Relaxed surfaces of MoNiP2 (P63/mmc)

Miller indices refer to the conventional cell with roughly a = 3.3 Å, c = 11.1 Å. A slab's termination, or an adsorbate's site, needn't be the most stable one. Unless it was free, the lattice is the bulk crystal's, which may come from another functional.

A (0001) slab (4 Mo, 4 Ni and 8 P atoms), relaxed in RPBE:
16
Lattice="3.3676 0 0 0 5.8328 0 0 0 25.8301" pbc="T T F"
Ni 0 5.822 7.518
P 1.684 1.015 8.482
P 0 3.874 8.529
Mo 1.684 2.925 10.086
Mo 0 5.829 10.166
P 1.684 0.961 11.66
P 0 3.899 11.651
Ni 1.684 2.919 12.875
Ni 0 5.831 12.955
P 0 1.955 14.17
P 1.684 4.85 14.18
Mo 1.684 2.92 15.664
Mo 0 5.824 15.744
P 0 1.902 17.348
P 1.684 4.875 17.302
Ni 1.684 2.927 18.312

A (0001) slab with N added as an adsorbate (8 Mo, 1 N, 8 Ni and 16 P atoms), relaxed in RPBE with the first 22 atoms held:
33
Lattice="3.3676 5.8328 0 -3.3676 5.8328 0 0 0 25.8301" pbc="T T F"
Ni 0 5.822 6.268
Ni 0 11.655 6.268
P -1.684 6.847 7.232
P 1.684 6.847 7.232
P 0 3.874 7.279
P 0 9.707 7.279
Mo -1.684 2.925 8.836
Mo 1.684 2.925 8.836
Mo 0 5.829 8.916
Mo 0 11.662 8.916
P 0 3.899 10.401
P -1.684 6.794 10.41
P 1.684 6.794 10.41
P 0 9.732 10.401
Ni -1.684 2.919 11.625
Ni 1.684 2.919 11.625
Ni 0 5.831 11.705
Ni 0 11.663 11.705
P 0 1.955 12.92
P -1.684 4.85 12.93
P 1.684 4.85 12.93
P 0 7.788 12.92
Mo -1.642 8.787 14.429
Mo 1.642 8.787 14.429
Mo 0 5.809 14.511
Mo 0 11.598 14.48
P 0 1.897 15.87
P -1.718 4.89 16.082
P 1.718 4.89 16.082
P 0 7.786 16.072
Ni -1.652 8.787 17.173
Ni 1.652 8.787 17.173
N 0 2.293 17.497

A (0001) slab with N added as an adsorbate (8 Mo, 1 N, 8 Ni and 16 P atoms), relaxed in RPBE with the first 22 atoms held:
33
Lattice="3.3676 5.8328 0 -3.3676 5.8328 0 0 0 25.8301" pbc="T T F"
Ni 0 5.822 6.268
Ni 0 11.655 6.268
P -1.684 6.847 7.232
P 1.684 6.847 7.232
P 0 3.874 7.279
P 0 9.707 7.279
Mo -1.684 2.925 8.836
Mo 1.684 2.925 8.836
Mo 0 5.829 8.916
Mo 0 11.662 8.916
P 0 3.899 10.401
P -1.684 6.794 10.41
P 1.684 6.794 10.41
P 0 9.732 10.401
Ni -1.684 2.919 11.625
Ni 1.684 2.919 11.625
Ni 0 5.831 11.705
Ni 0 11.663 11.705
P 0 1.955 12.92
P -1.684 4.85 12.93
P 1.684 4.85 12.93
P 0 7.788 12.92
Mo -1.684 2.923 14.42
Mo -1.684 8.717 14.449
Mo -3.321 5.844 14.479
Mo -0.047 5.844 14.479
P 1.684 4.997 15.974
P 0.012 1.85 16.105
P -1.684 4.876 16.064
P -0.012 7.683 16.105
Ni 1.684 8.729 17.043
Ni -1.684 8.69 17.148
N 1.684 4.614 17.545

A (0001) slab with O added as an adsorbate (8 Mo, 8 Ni, 1 O and 16 P atoms), relaxed in RPBE with the first 22 atoms held:
33
Lattice="3.3676 5.8328 0 -3.3676 5.8328 0 0 0 25.8301" pbc="T T F"
Ni 0 5.822 6.268
Ni 0 11.655 6.268
P -1.684 6.847 7.232
P 1.684 6.847 7.232
P 0 3.874 7.279
P 0 9.707 7.279
Mo -1.684 2.925 8.836
Mo 1.684 2.925 8.836
Mo 0 5.829 8.916
Mo 0 11.662 8.916
P 0 3.899 10.401
P -1.684 6.794 10.41
P 1.684 6.794 10.41
P 0 9.732 10.401
Ni -1.684 2.919 11.625
Ni 1.684 2.919 11.625
Ni 0 5.831 11.705
Ni 0 11.663 11.705
P 0 1.955 12.92
P -1.684 4.85 12.93
P 1.684 4.85 12.93
P 0 7.788 12.92
Mo -1.684 2.923 14.411
Mo -1.684 8.73 14.421
Mo -3.327 5.84 14.494
Mo -0.041 5.84 14.495
P 1.685 4.954 15.975
P 0.027 1.871 16.107
P -1.685 4.87 16.081
P -0.027 7.704 16.11
Ni 1.684 8.719 17.039
Ni -1.685 8.715 17.1
O 1.685 4.83 17.544

A (0001) slab with O added as an adsorbate (8 Mo, 8 Ni, 1 O and 16 P atoms), relaxed in RPBE with the first 22 atoms held:
33
Lattice="3.3676 5.8328 0 -3.3676 5.8328 0 0 0 25.8301" pbc="T T F"
Ni 0 5.822 6.268
Ni 0 11.655 6.268
P -1.684 6.847 7.232
P 1.684 6.847 7.232
P 0 3.874 7.279
P 0 9.707 7.279
Mo -1.684 2.925 8.836
Mo 1.684 2.925 8.836
Mo 0 5.829 8.916
Mo 0 11.662 8.916
P 0 3.899 10.401
P -1.684 6.794 10.41
P 1.684 6.794 10.41
P 0 9.732 10.401
Ni -1.684 2.919 11.625
Ni 1.684 2.919 11.625
Ni 0 5.831 11.705
Ni 0 11.663 11.705
P 0 1.955 12.92
P -1.684 4.85 12.93
P 1.684 4.85 12.93
P 0 7.788 12.92
Mo -1.7 2.943 14.421
Mo 1.7 2.943 14.421
Mo 0 5.809 14.502
Mo 0 11.618 14.494
P 0 1.875 15.955
P -1.72 4.872 16.082
P 1.721 4.872 16.082
P 0 7.8 16.057
Ni -1.647 8.767 17.102
Ni 1.647 8.767 17.102
O 0.001 1.927 17.6
